Relaxed structures from a DFT study of the aqueous cleavage of the Si-Ge bond of SiH3-GeH3 (a cluster model of SiGe) by HF2⁻; 3 further explicit waters

They can include metastable forms and fragments. Learned potentials proposed many of the starting structures.

The reactants' complex (2 F, 1 Ge, 13 H, 3 O and 1 Si atoms, charge -1, singlet), relaxed in B3LYP-D4 in a continuum of water:
20
pbc="F F F"
Si -1.18 1.054 1.424
Ge 1.014 1.664 2.149
F -0.523 0.48 -3.025
F -2.175 -1.006 -2.492
O 1.577 0.353 -1.431
O -1.486 -2.577 -0.359
O 1.14 -1.783 0.222
H -1.644 -0.156 2.149
H -2.123 2.166 1.716
H -1.207 0.784 -0.033
H 1.594 2.786 1.264
H 0.967 2.179 3.604
H 1.982 0.465 2.104
H -1.372 -0.278 -2.753
H 0.803 0.41 -2.049
H 2.346 0.214 -2.003
H -0.573 -2.292 -0.13
H -1.74 -2.007 -1.116
H 1.324 -1.006 -0.364
H 1.276 -1.449 1.122

The products' complex (2 F, 1 Ge, 13 H, 3 O and 1 Si atoms, charge -1, singlet), relaxed in B3LYP-D4 in a continuum of water:
20
pbc="F F F"
Si 1.911 0.462 1.679
Ge 1.047 -0.944 -2.153
F 3.638 0.205 1.639
F 0.076 0.737 1.717
O -1.18 1.759 -0.431
O -2.905 -0.357 -0.778
O -1.723 -1.35 1.601
H 1.925 1.152 0.363
H 1.635 -0.995 1.751
H 1.996 1.262 2.928
H 2.527 -1.084 -1.757
H 0.76 0.518 -2.54
H 0.753 -1.854 -3.36
H -0.539 1.732 -1.159
H -0.68 1.429 0.351
H -1.051 -0.645 1.701
H -2.333 0.448 -0.716
H 0.156 -1.352 -0.971
H -2.205 -1.091 0.785
H -3.809 -0.032 -0.653

An intermediate (2 F, 1 Ge, 13 H, 3 O and 1 Si atoms, charge -1, singlet), relaxed in B3LYP-D4 in a continuum of water:
20
pbc="F F F"
Si 0.783 -0.736 -1.614
Ge 2.467 -2.268 -2.643
F -0.525 0.45 -0.818
F -3.054 2.803 3.619
O -1.356 1.282 2.798
O -2.267 -0.516 0.96
O 0.257 2.354 0.879
H 1.115 0.398 -2.514
H -0.366 -1.622 -1.934
H 1.403 -0.803 -0.264
H 3.96 -1.795 -2.581
H 2.282 -2.571 -4.169
H 2.553 -3.708 -2.03
H -2.346 2.168 3.26
H -1.748 0.572 2.225
H -0.72 1.741 2.19
H -2.036 -1.44 1.141
H -1.637 -0.226 0.256
H 0.029 1.672 0.201
H 1.207 2.244 1.037

An intermediate (2 F, 1 Ge, 13 H, 3 O and 1 Si atoms, charge -1, singlet), relaxed in B3LYP-D4 in a continuum of water:
20
pbc="F F F"
Si -2.231 -0.981 -0.389
Ge 1.883 -1.664 -0.367
F -2.256 1.551 -0.564
F -2.23 -2.631 -0.287
O -0.113 2.272 0.161
O 1.674 1.452 -1.674
O 0.56 0.677 2.245
H -2.05 -0.55 1.008
H -1.099 -0.686 -1.283
H -3.56 -0.677 -0.954
H 0.986 -1.659 0.974
H 3.038 -2.562 0.286
H 1.096 -2.909 -0.995
H 0.561 2.019 -0.53
H -1.297 1.883 -0.246
H -0.201 0.499 2.82
H 2.534 1.897 -1.605
H 0.122 1.724 0.958
H 0.738 -0.178 1.8
H 1.846 0.521 -1.357
